Relaxed structures from a DFT study of Ca on Cu's site at the coherent twin boundary on (111) in Cu (Fm-3m)

They can include metastable forms and reference structures, such as a clean host or a free molecule. Learned potentials proposed many of the starting structures, and made any amorphous part.

A guest at one site (CaCu191), relaxed in r2SCAN:
192
Lattice="7.5852 -4.3793 0 0 8.7586 0 0 0 33.0426" pbc="T T T"
Cu 5.057 -2.92 2.035
Cu 7.584 -2.916 2.018
Cu 3.79 -0.733 2.018
Cu 6.307 -0.722 2.017
Cu 2.528 1.46 2.007
Cu 5.058 1.463 2.018
Cu 1.26 3.649 2.018
Cu 3.796 3.649 2.018
Cu 6.335 3.658 2.017
Cu 0 5.839 2.035
Cu 2.528 5.823 2.017
Cu 1.266 8.026 2.018
Cu 7.55 -1.44 4.049
Cu 5.092 2.94 4.049
Cu 2.528 7.259 4.049
Cu 6.333 -3.641 4.099
Cu 5.043 -1.454 4.099
Cu 1.262 0.729 4.059
Cu 3.794 0.729 4.059
Cu 6.309 0.739 4.099
Cu 2.528 2.922 4.059
Cu 1.263 5.094 4.099
Cu 3.794 5.094 4.099
Cu 0.014 7.305 4.099
Cu 2.528 -0.075 6.046
Cu 1.2 2.227 6.046
Cu 3.857 2.227 6.046
Cu 6.296 -2.167 6.157
Cu 0.039 0.022 6.189
Cu 5.018 0.022 6.189
Cu 7.554 0.01 6.157
Cu 6.345 2.212 6.157
Cu 2.528 4.334 6.189
Cu 5.088 4.389 6.157
Cu 1.271 6.537 6.157
Cu 3.785 6.537 6.157
Cu 5.057 -2.92 8.255
Cu 7.466 -2.884 8.255
Cu 3.822 -0.851 8.255
Cu 6.293 -0.714 8.255
Ca 2.528 1.46 8.255
Cu 5.176 1.495 8.255
Cu 1.174 3.735 8.255
Cu 3.883 3.735 8.255
Cu 6.349 3.666 8.255
Cu 0 5.839 8.255
Cu 2.528 5.807 8.255
Cu 1.235 7.908 8.255
Cu 0.039 0.022 10.322
Cu 5.018 0.022 10.322
Cu 2.528 4.334 10.322
Cu 6.296 -2.167 10.353
Cu 7.554 0.01 10.353
Cu 6.345 2.212 10.353
Cu 5.088 4.389 10.353
Cu 1.271 6.537 10.353
Cu 3.785 6.537 10.353
Cu 2.528 -0.075 10.464
Cu 1.2 2.227 10.464
Cu 3.857 2.227 10.464
Cu 6.333 -3.641 12.411
Cu 5.043 -1.454 12.411
Cu 6.309 0.739 12.411
Cu 1.263 5.094 12.411
Cu 3.794 5.094 12.411
Cu 0.014 7.305 12.411
Cu 7.55 -1.44 12.462
Cu 1.262 0.729 12.452
Cu 3.794 0.729 12.452
Cu 2.528 2.922 12.452
Cu 5.092 2.94 12.462
Cu 2.528 7.259 12.462
Cu 5.057 -2.92 14.475
Cu 7.584 -2.916 14.492
Cu 3.79 -0.733 14.492
Cu 6.307 -0.722 14.493
Cu 2.528 1.46 14.503
Cu 5.058 1.463 14.492
Cu 1.26 3.649 14.492
Cu 3.796 3.649 14.492
Cu 6.335 3.658 14.493
Cu 0 5.839 14.475
Cu 2.528 5.823 14.493
Cu 1.266 8.026 14.492
Cu 6.319 -2.188 16.543
Cu 0.004 0.002 16.549
Cu 5.053 0.002 16.549
Cu 7.583 0.001 16.543
Cu 6.323 2.191 16.543
Cu 2.528 4.375 16.549
Cu 5.059 4.38 16.543
Cu 1.264 6.567 16.543
Cu 3.792 6.567 16.543
Cu 2.528 -0.002 16.551
Cu 1.263 2.19 16.551
Cu 3.794 2.19 16.551
Cu 6.321 -3.649 18.601
Cu 5.056 -1.46 18.601
Cu 7.584 -1.459 18.604
Cu 1.265 0.73 18.606
Cu 3.792 0.73 18.606
Cu 6.321 0.73 18.601
Cu 2.528 2.919 18.606
Cu 5.058 2.92 18.604
Cu 1.264 5.109 18.601
Cu 3.793 5.109 18.601
Cu 0 7.299 18.601
Cu 2.528 7.298 18.604
Cu 5.057 -2.92 20.658
Cu 1.264 -0.73 20.66
Cu 3.793 -0.73 20.66
Cu 6.32 -0.729 20.659
Cu 0 1.46 20.66
Cu 2.528 1.46 20.662
Cu 5.057 1.46 20.66
Cu 1.264 3.65 20.66
Cu 3.793 3.65 20.66
Cu 6.322 3.65 20.659
Cu 0 5.839 20.658
Cu 2.528 5.838 20.659
Cu 3.793 -2.19 22.715
Cu 6.32 -2.19 22.715
Cu 0 0 22.716
Cu 2.528 -0.001 22.715
Cu 5.057 0 22.716
Cu 1.263 2.19 22.715
Cu 3.793 2.19 22.715
Cu 6.321 2.19 22.715
Cu 0 4.38 22.715
Cu 2.528 4.379 22.716
Cu 5.057 4.38 22.715
Cu 1.264 6.568 22.715
Cu 6.321 -3.649 24.776
Cu 2.528 -1.461 24.776
Cu 5.057 -1.46 24.776
Cu 1.265 0.73 24.776
Cu 3.792 0.73 24.776
Cu 6.321 0.73 24.776
Cu -0.001 2.92 24.776
Cu 2.528 2.919 24.776
Cu 5.058 2.92 24.776
Cu 1.264 5.109 24.776
Cu 3.793 5.109 24.776
Cu 0 7.299 24.776
Cu 3.793 -2.19 26.838
Cu 6.32 -2.19 26.838
Cu 0 0 26.837
Cu 2.528 -0.001 26.837
Cu 5.057 0 26.837
Cu 1.263 2.19 26.837
Cu 3.793 2.19 26.837
Cu 6.321 2.19 26.838
Cu 0 4.38 26.838
Cu 2.528 4.379 26.837
Cu 5.057 4.38 26.838
Cu 1.264 6.568 26.838
Cu 5.057 -2.92 28.895
Cu 1.264 -0.73 28.893
Cu 3.793 -0.73 28.893
Cu 6.32 -0.729 28.893
Cu 0 1.46 28.893
Cu 2.528 1.46 28.89
Cu 5.057 1.46 28.893
Cu 1.264 3.65 28.893
Cu 3.793 3.65 28.893
Cu 6.322 3.65 28.893
Cu 0 5.839 28.895
Cu 2.528 5.838 28.893
Cu 7.584 -1.459 30.949
Cu 1.265 0.73 30.946
Cu 3.792 0.73 30.946
Cu 2.528 2.919 30.946
Cu 5.058 2.92 30.949
Cu 2.528 7.298 30.949
Cu 6.321 -3.649 30.952
Cu 5.056 -1.46 30.952
Cu 6.321 0.73 30.952
Cu 1.264 5.109 30.952
Cu 3.793 5.109 30.952
Cu 0 7.299 30.952
Cu 6.319 -2.188 33.01
Cu 0.004 0.002 33.003
Cu 2.528 -0.002 33.002
Cu 5.053 0.002 33.003
Cu 7.583 0.001 33.01
Cu 1.263 2.19 33.002
Cu 3.794 2.19 33.002
Cu 6.323 2.191 33.01
Cu 2.528 4.375 33.003
Cu 5.059 4.38 33.01
Cu 1.264 6.567 33.01
Cu 3.792 6.567 33.01

A guest at one site (CaCu191), relaxed in r2SCAN:
192
Lattice="7.5852 -4.3793 0 0 8.7586 0 0 0 33.0426" pbc="T T T"
Cu 5.023 -2.9 1.987
Cu 1.266 -0.731 1.998
Cu 3.783 -0.722 2.034
Cu 6.319 -0.743 2.034
Cu 0 1.462 1.998
Cu 2.562 1.479 1.987
Cu 5.069 1.464 2.034
Cu 1.266 3.637 2.034
Cu 6.319 3.648 1.998
Cu 3.803 3.658 2.034
Cu 0 5.8 1.987
Cu 2.516 5.844 2.034
Cu 6.257 -3.613 3.987
Cu 1.328 0.767 3.987
Cu 0 7.225 3.987
Cu 5.031 -1.45 4.095
Cu 2.498 -1.442 4.118
Cu 3.814 0.748 4.095
Cu 6.326 0.702 4.095
Cu 0 2.885 4.118
Cu 2.555 2.929 4.095
Cu 5.087 2.937 4.118
Cu 1.259 5.082 4.095
Cu 3.771 5.127 4.095
Cu 3.79 -2.188 6.188
Cu 6.259 -2.089 6.186
Ca 0 0 6.198
Cu 2.646 0.003 6.186
Cu 5.057 0 6.184
Cu 6.265 2.086 6.186
Cu 3.795 2.191 6.188
Cu 1.326 2.29 6.186
Cu 0 4.376 6.188
Cu 2.528 4.379 6.184
Cu 4.939 4.383 6.186
Cu 1.32 6.465 6.186
Cu 5.084 -2.935 8.267
Cu 3.814 -0.742 8.282
Cu 6.32 -0.705 8.282
Cu 2.501 1.444 8.267
Cu 5.036 1.447 8.282
Cu 3.771 3.638 8.282
Cu 1.265 3.674 8.282
Cu 2.549 5.826 8.282
Cu 0 5.871 8.267
Cu 1.337 -0.772 8.388
Cu 0 1.544 8.388
Cu 6.248 3.607 8.388
Cu 3.785 -2.185 10.351
Cu 6.301 -2.181 10.383
Cu 0 0 10.369
Cu 2.546 0.013 10.383
Cu 5.057 0 10.357
Cu 1.285 2.199 10.383
Cu 3.8 2.194 10.351
Cu 6.323 2.167 10.383
Cu 0 4.371 10.351
Cu 2.528 4.379 10.357
Cu 5.039 4.392 10.383
Cu 1.262 6.547 10.383
Cu 6.321 -3.649 12.426
Cu 2.525 -1.458 12.423
Cu 5.049 -1.458 12.425
Cu 1.265 0.73 12.426
Cu 3.798 0.736 12.425
Cu 6.323 0.722 12.425
Cu 0 2.916 12.423
Cu 2.536 2.922 12.425
Cu 5.06 2.921 12.423
Cu 1.262 5.101 12.425
Cu 3.787 5.115 12.425
Cu 0 7.298 12.426
Cu 5.056 -2.919 14.482
Cu 1.264 -0.73 14.482
Cu 3.79 -0.729 14.481
Cu 6.321 -0.732 14.481
Cu 0 1.459 14.482
Cu 2.529 1.46 14.482
Cu 5.059 1.461 14.481
Cu 1.264 3.647 14.481
Cu 6.321 3.65 14.482
Cu 3.795 3.651 14.481
Cu 0 5.838 14.482
Cu 2.526 5.84 14.481
Cu 3.792 -2.19 16.538
Cu 6.321 -2.19 16.539
Cu 0 0 16.539
Cu 2.528 0 16.539
Cu 5.057 0 16.536
Cu 1.264 2.189 16.539
Cu 3.793 2.19 16.538
Cu 6.321 2.19 16.539
Cu 0 4.379 16.538
Cu 2.528 4.379 16.536
Cu 5.057 4.379 16.539
Cu 1.264 6.569 16.539
Cu 6.321 -3.65 18.595
Cu 2.528 -1.46 18.595
Cu 5.057 -1.459 18.594
Cu 1.264 0.73 18.595
Cu 3.793 0.729 18.594
Cu 6.32 0.73 18.594
Cu 0 2.92 18.595
Cu 2.528 2.92 18.594
Cu 5.057 2.92 18.595
Cu 1.265 5.109 18.594
Cu 3.792 5.109 18.594
Cu 0 7.299 18.595
Cu 5.057 -2.919 20.651
Cu 1.264 -0.73 20.652
Cu 3.793 -0.73 20.652
Cu 6.321 -0.729 20.652
Cu 0 1.46 20.652
Cu 2.528 1.46 20.651
Cu 5.056 1.46 20.652
Cu 1.264 3.65 20.652
Cu 3.792 3.649 20.652
Cu 6.321 3.649 20.652
Cu 0 5.839 20.651
Cu 2.529 5.839 20.652
Cu 3.793 -2.19 22.708
Cu 6.321 -2.189 22.707
Cu 0 0 22.707
Cu 2.529 0 22.707
Cu 5.057 0 22.708
Cu 1.264 2.19 22.707
Cu 3.792 2.189 22.708
Cu 6.321 2.189 22.707
Cu 0 4.38 22.708
Cu 2.528 4.379 22.708
Cu 5.056 4.379 22.707
Cu 1.264 6.569 22.707
Cu 6.32 -3.649 24.768
Cu 2.529 -1.46 24.768
Cu 5.057 -1.459 24.769
Cu 1.265 0.73 24.768
Cu 3.793 0.73 24.769
Cu 6.321 0.729 24.769
Cu 0 2.92 24.768
Cu 2.529 2.92 24.769
Cu 5.057 2.919 24.768
Cu 1.264 5.109 24.769
Cu 3.792 5.109 24.769
Cu 0 7.298 24.768
Cu 3.792 -2.189 26.831
Cu 6.321 -2.189 26.83
Cu 0 0 26.827
Cu 2.529 0 26.83
Cu 5.057 0 26.832
Cu 1.264 2.19 26.83
Cu 3.793 2.19 26.831
Cu 6.321 2.189 26.83
Cu 0 4.379 26.831
Cu 2.528 4.379 26.832
Cu 5.056 4.379 26.83
Cu 1.264 6.569 26.83
Cu 5.056 -2.919 28.885
Cu 1.263 -0.729 28.883
Cu 3.792 -0.73 28.888
Cu 6.321 -0.73 28.888
Cu 0 1.459 28.883
Cu 2.529 1.46 28.885
Cu 5.057 1.46 28.888
Cu 1.264 3.649 28.888
Cu 3.793 3.65 28.888
Cu 6.322 3.65 28.883
Cu 0 5.838 28.885
Cu 2.528 5.839 28.888
Cu 6.32 -3.649 30.939
Cu 2.524 -1.457 30.94
Cu 5.055 -1.459 30.946
Cu 1.265 0.731 30.939
Cu 3.794 0.731 30.946
Cu 6.321 0.728 30.946
Cu 0 2.915 30.94
Cu 2.53 2.92 30.946
Cu 5.061 2.922 30.94
Cu 1.264 5.107 30.946
Cu 3.791 5.11 30.946
Cu 0 7.298 30.939
Cu 3.779 -2.182 32.996
Cu 6.317 -2.19 32.998
Cu 0 0 32.988
Cu 2.53 0.003 32.998
Cu 5.057 0 33.011
Cu 1.268 2.189 32.998
Cu 3.807 2.198 32.996
Cu 6.323 2.187 32.998
Cu 0 4.363 32.996
Cu 2.528 4.379 33.011
Cu 5.055 4.383 32.998
Cu 1.262 6.566 32.998

A guest at one site (CaCu191), relaxed in r2SCAN:
192
Lattice="7.5852 -4.3793 0 0 8.7586 0 0 0 33.0426" pbc="T T T"
Cu 7.52 -2.882 1.919
Cu 2.593 1.497 1.919
Cu 1.264 7.954 1.919
Cu 5.035 -2.902 2.03
Cu 6.295 -0.72 2.03
Cu 5.078 1.477 2.03
Cu 3.818 3.659 2.03
Cu 0.004 5.812 2.03
Cu 2.524 5.812 2.03
Cu 3.763 -0.713 2.053
Cu 1.264 3.615 2.053
Cu 6.351 3.667 2.053
Cu 5.056 -1.46 4.123
Cu 7.526 -1.358 4.123
Ca 1.264 0.73 4.121
Cu 3.91 0.73 4.123
Cu 6.321 0.73 4.123
Cu 7.527 2.818 4.123
Cu 5.057 2.92 4.123
Cu 2.587 3.021 4.123
Cu 1.264 5.109 4.123
Cu 3.793 5.109 4.123
Cu 6.204 5.109 4.123
Cu 2.587 7.197 4.123
Cu 3.818 -2.2 6.215
Cu 6.35 -2.207 6.193
Cu 5.078 -0.017 6.215
Cu 3.763 2.173 6.193
Cu 6.295 2.179 6.215
Cu 0.004 4.407 6.215
Cu 2.525 4.407 6.215
Cu 5.035 4.362 6.215
Cu 1.264 6.603 6.193
Cu 2.594 -0.038 6.323
Cu 1.264 2.266 6.323
Cu 7.519 4.341 6.323
Cu 7.584 -2.919 8.315
Cu 3.826 -0.749 8.329
Cu 6.332 -0.733 8.282
Cu 2.53 1.461 8.315
Cu 5.049 1.451 8.282
Cu 7.582 1.471 8.282
Cu 3.781 3.647 8.282
Cu 6.287 3.63 8.329
Cu 1.264 3.688 8.329
Cu 5.065 5.831 8.282
Cu 2.532 5.85 8.282
Cu 1.264 8.027 8.315
Cu 6.318 -2.188 10.357
Cu 2.531 -0.002 10.367
Cu 5.062 0.004 10.364
Cu 7.579 0.003 10.364
Cu 1.264 2.193 10.367
Cu 3.796 2.192 10.357
Cu 6.322 2.183 10.364
Cu 2.534 4.382 10.364
Cu 5.051 4.383 10.364
Cu 7.582 4.378 10.367
Cu 1.264 6.565 10.357
Cu 3.792 6.562 10.364
Cu 6.321 -3.648 12.419
Cu 5.055 -1.459 12.415
Cu 7.584 -1.46 12.419
Cu 1.264 0.73 12.419
Cu 3.793 0.732 12.419
Cu 6.321 0.73 12.423
Cu 2.53 2.919 12.419
Cu 5.059 2.921 12.415
Cu 1.264 5.107 12.415
Cu 3.793 5.109 12.423
Cu 0.001 7.298 12.419
Cu 2.527 7.298 12.419
Cu 5.057 -2.918 14.475
Cu 1.264 -0.73 14.476
Cu 3.792 -0.729 14.475
Cu 6.32 -0.731 14.475
Cu 0 1.46 14.476
Cu 2.528 1.46 14.476
Cu 5.057 1.461 14.475
Cu 1.264 3.649 14.475
Cu 3.794 3.649 14.475
Cu 6.322 3.65 14.475
Cu 0.001 5.839 14.475
Cu 2.527 5.839 14.475
Cu 3.792 -2.19 16.531
Cu 6.321 -2.19 16.532
Cu 0 0 16.532
Cu 2.528 0 16.532
Cu 5.057 0.001 16.531
Cu 1.264 2.19 16.532
Cu 3.792 2.189 16.532
Cu 6.322 2.19 16.531
Cu 0 4.379 16.531
Cu 2.529 4.379 16.531
Cu 5.057 4.38 16.531
Cu 1.264 6.569 16.532
Cu 6.321 -3.649 18.588
Cu 2.528 -1.46 18.588
Cu 5.057 -1.46 18.586
Cu 1.264 0.73 18.588
Cu 3.793 0.73 18.588
Cu 6.321 0.73 18.589
Cu 0 2.92 18.588
Cu 2.529 2.92 18.588
Cu 5.057 2.92 18.586
Cu 1.264 5.109 18.586
Cu 3.793 5.109 18.589
Cu 0 7.299 18.588
Cu 5.057 -2.919 20.644
Cu 1.264 -0.73 20.644
Cu 3.793 -0.73 20.644
Cu 6.321 -0.73 20.644
Cu 0 1.46 20.644
Cu 2.528 1.46 20.644
Cu 5.057 1.46 20.644
Cu 3.793 3.649 20.644
Cu 6.32 3.649 20.644
Cu 1.264 3.65 20.644
Cu 0 5.839 20.644
Cu 2.528 5.839 20.644
Cu 3.793 -2.19 22.7
Cu 6.321 -2.19 22.701
Cu 2.529 0 22.699
Cu 5.057 0 22.7
Cu 1.264 2.191 22.699
Cu 3.792 2.19 22.701
Cu 6.321 2.189 22.7
Cu 0 4.38 22.7
Cu 2.529 4.38 22.7
Cu 5.056 4.379 22.7
Cu 7.584 4.379 22.699
Cu 1.264 6.569 22.701
Cu 6.321 -3.65 24.761
Cu 2.529 -1.46 24.761
Cu 5.057 -1.46 24.761
Cu 1.264 0.73 24.757
Cu 3.793 0.73 24.761
Cu 6.321 0.73 24.763
Cu 0 2.92 24.761
Cu 2.528 2.92 24.761
Cu 5.057 2.92 24.761
Cu 1.264 5.109 24.761
Cu 3.793 5.109 24.763
Cu 0 7.299 24.761
Cu 3.792 -2.19 26.824
Cu 6.32 -2.189 26.822
Cu 0.001 0.001 26.819
Cu 2.527 0.001 26.819
Cu 5.057 0 26.824
Cu 1.264 2.189 26.819
Cu 3.793 2.19 26.822
Cu 6.321 2.19 26.824
Cu 0 4.379 26.824
Cu 2.529 4.379 26.824
Cu 5.057 4.38 26.824
Cu 1.264 6.568 26.822
Cu 5.055 -2.918 28.881
Cu 7.584 -2.919 28.874
Cu 3.788 -0.727 28.875
Cu 6.319 -0.729 28.881
Cu 2.529 1.46 28.874
Cu 5.058 1.461 28.881
Cu 1.264 3.644 28.875
Cu 3.794 3.65 28.881
Cu 6.325 3.652 28.875
Cu 0 5.837 28.881
Cu 2.528 5.837 28.881
Cu 1.264 8.027 28.874
Cu 6.319 -3.646 30.933
Cu 5.042 -1.451 30.931
Cu 7.581 -1.46 30.933
Cu 1.264 0.73 30.923
Cu 3.794 0.733 30.933
Cu 6.321 0.73 30.947
Cu 2.532 2.919 30.933
Cu 5.071 2.928 30.931
Cu 1.264 5.092 30.931
Cu 3.793 5.109 30.947
Cu 0.002 7.296 30.933
Cu 2.526 7.296 30.933
Cu 6.286 -2.169 32.963
Cu 2.53 -0.001 32.974
Cu 5.047 0.009 33.012
Cu 7.583 -0.013 33.012
Cu 1.264 2.192 32.974
Cu 3.828 2.21 32.963
Cu 6.334 2.194 33.012
Cu 2.531 4.366 33.012
Cu 5.067 4.388 33.012
Cu 7.583 4.378 32.974
Cu 1.264 6.529 32.963
Cu 3.78 6.573 33.012

A guest at one site (CaCu191), relaxed in r2SCAN:
192
Lattice="7.5852 -4.3793 0 0 8.7586 0 0 0 33.0426" pbc="T T T"
Cu 5.057 -2.92 2.059
Cu 7.468 -2.92 2.059
Cu 3.851 -0.832 2.059
Cu 6.321 -0.73 2.059
Ca 2.528 1.46 2.058
Cu 5.174 1.46 2.059
Cu 6.321 3.649 2.059
Cu 1.205 3.751 2.059
Cu 3.851 3.751 2.059
Cu 0 5.839 2.059
Cu 2.528 5.839 2.059
Cu 1.205 7.927 2.059
Cu 2.528 -1.426 4.129
Cu 0.03 2.902 4.129
Cu 5.027 2.902 4.129
Cu 5.082 -1.47 4.151
Cu 6.342 0.713 4.151
Cu 7.559 2.91 4.151
Cu 1.268 5.136 4.151
Cu 3.788 5.136 4.151
Cu 6.3 5.092 4.151
Cu 1.199 0.692 4.261
Cu 3.858 0.692 4.261
Cu 2.528 2.995 4.261
Cu 3.795 -2.177 6.212
Cu 6.331 -2.198 6.212
Cu 2.528 -0.002 6.248
Cu 1.262 2.191 6.248
Cu 3.794 2.191 6.248
Cu 6.311 2.181 6.212
Cu 0.012 4.375 6.212
Cu 5.045 4.375 6.212
Cu 1.262 6.582 6.212
Cu 5.092 -0.02 6.259
Cu 2.528 4.42 6.259
Cu 7.55 4.359 6.259
Cu 5.057 -2.92 8.283
Cu 7.584 -2.923 8.294
Cu 3.796 -0.73 8.294
Cu 6.334 -0.738 8.297
Cu 2.528 1.46 8.303
Cu 5.058 1.457 8.294
Cu 6.308 3.642 8.297
Cu 1.266 3.652 8.294
Cu 3.791 3.652 8.294
Cu 0 5.839 8.283
Cu 2.528 5.855 8.297
Cu 1.261 8.029 8.294
Cu 3.794 -2.189 10.355
Cu 6.321 -2.192 10.355
Cu 2.528 -0.002 10.357
Cu 5.058 -0.001 10.354
Cu 1.263 2.191 10.357
Cu 3.794 2.191 10.357
Cu 6.321 2.188 10.355
Cu 0.002 4.38 10.355
Cu 2.528 4.381 10.354
Cu 5.055 4.38 10.355
Cu 7.584 4.378 10.354
Cu 1.262 6.57 10.355
Cu 6.321 -3.65 12.41
Cu 5.057 -1.46 12.41
Cu 7.584 -1.459 12.411
Cu 1.264 0.73 12.411
Cu 3.793 0.73 12.411
Cu 6.321 0.729 12.41
Cu 2.528 2.92 12.411
Cu 5.058 2.92 12.411
Cu 1.265 5.109 12.41
Cu 3.792 5.109 12.41
Cu 0 7.299 12.41
Cu 2.528 7.298 12.411
Cu 5.057 -2.92 14.466
Cu 1.264 -0.73 14.467
Cu 3.792 -0.73 14.467
Cu 6.321 -0.73 14.468
Cu 0 1.46 14.467
Cu 2.528 1.46 14.468
Cu 5.057 1.46 14.467
Cu 1.264 3.649 14.467
Cu 3.793 3.649 14.467
Cu 6.321 3.65 14.468
Cu 0 5.839 14.466
Cu 2.528 5.839 14.468
Cu 3.793 -2.19 16.523
Cu 6.321 -2.19 16.523
Cu 0 0 16.523
Cu 2.528 -0.001 16.524
Cu 5.057 0 16.523
Cu 1.264 2.19 16.524
Cu 3.793 2.19 16.524
Cu 6.321 2.19 16.523
Cu 0 4.38 16.523
Cu 2.528 4.379 16.523
Cu 5.057 4.38 16.523
Cu 1.264 6.569 16.523
Cu 6.321 -3.65 18.58
Cu 2.528 -1.461 18.58
Cu 5.057 -1.459 18.58
Cu 1.264 0.73 18.58
Cu 3.792 0.73 18.58
Cu 6.321 0.73 18.58
Cu -0.001 2.92 18.58
Cu 2.528 2.919 18.58
Cu 5.058 2.92 18.58
Cu 1.265 5.109 18.58
Cu 3.792 5.109 18.58
Cu 0 7.299 18.58
Cu 5.057 -2.92 20.635
Cu 1.264 -0.73 20.636
Cu 3.793 -0.73 20.636
Cu 6.321 -0.73 20.638
Cu 0 1.46 20.636
Cu 2.528 1.46 20.636
Cu 5.057 1.46 20.636
Cu 1.264 3.65 20.636
Cu 3.793 3.65 20.636
Cu 6.321 3.65 20.638
Cu 0 5.839 20.635
Cu 2.528 5.839 20.638
Cu 3.793 -2.19 22.693
Cu 6.321 -2.19 22.693
Cu 0 0 22.693
Cu 2.528 -0.001 22.691
Cu 5.057 0 22.693
Cu 1.264 2.19 22.691
Cu 3.793 2.19 22.691
Cu 6.321 2.189 22.693
Cu 0 4.38 22.693
Cu 2.528 4.379 22.693
Cu 5.056 4.38 22.693
Cu 1.263 6.569 22.693
Cu 6.321 -3.649 24.755
Cu 2.528 -1.461 24.753
Cu 5.057 -1.46 24.755
Cu 1.265 0.73 24.75
Cu 3.792 0.73 24.75
Cu 6.321 0.73 24.755
Cu -0.001 2.92 24.753
Cu 2.528 2.918 24.75
Cu 5.057 2.92 24.753
Cu 1.264 5.109 24.755
Cu 3.793 5.109 24.755
Cu 0 7.299 24.755
Cu 6.32 -2.188 26.818
Cu 0.004 0.002 26.811
Cu 2.528 -0.001 26.811
Cu 5.053 0.002 26.811
Cu 7.583 0.001 26.818
Cu 1.263 2.19 26.811
Cu 3.794 2.19 26.811
Cu 6.322 2.191 26.818
Cu 2.528 4.374 26.811
Cu 5.058 4.38 26.818
Cu 1.265 6.567 26.818
Cu 3.792 6.567 26.818
Cu 5.057 -2.92 28.883
Cu 7.584 -2.916 28.869
Cu 3.79 -0.733 28.869
Cu 6.307 -0.722 28.867
Cu 2.528 1.46 28.859
Cu 5.058 1.463 28.869
Cu 1.26 3.649 28.869
Cu 3.796 3.649 28.869
Cu 6.335 3.658 28.867
Cu 0 5.839 28.883
Cu 2.528 5.822 28.867
Cu 1.266 8.026 28.869
Cu 6.331 -3.641 30.948
Cu 5.044 -1.455 30.948
Cu 7.55 -1.44 30.899
Cu 1.262 0.729 30.91
Cu 3.794 0.729 30.91
Cu 6.311 0.738 30.948
Cu 2.528 2.922 30.91
Cu 5.092 2.94 30.899
Cu 1.262 5.096 30.948
Cu 3.795 5.096 30.948
Cu 0.013 7.303 30.948
Cu 2.528 7.259 30.899
Cu 2.528 -0.075 32.898
Cu 1.199 2.227 32.898
Cu 3.858 2.227 32.898
Cu 6.299 -2.172 33.009
Cu 0.03 0.017 33.031
Cu 5.027 0.017 33.031
Cu 7.559 0.01 33.009
Cu 6.343 2.207 33.009
Cu 2.528 4.345 33.031
Cu 5.083 4.389 33.009
Cu 1.268 6.542 33.009
Cu 3.788 6.542 33.009
